Relaxed crystal structures

BeMoN2 (P63/mmc), relaxed in r2SCAN:
{"group": "P6_3/mmc", "cell": {"a": 2.795, "c": 9.769}, "sites": [["Be", "2a", 0, 0, 0], ["Mo", "2d", "1/3", "2/3", 0.75], ["N", "4f", "1/3", "2/3", 0.1137]]}
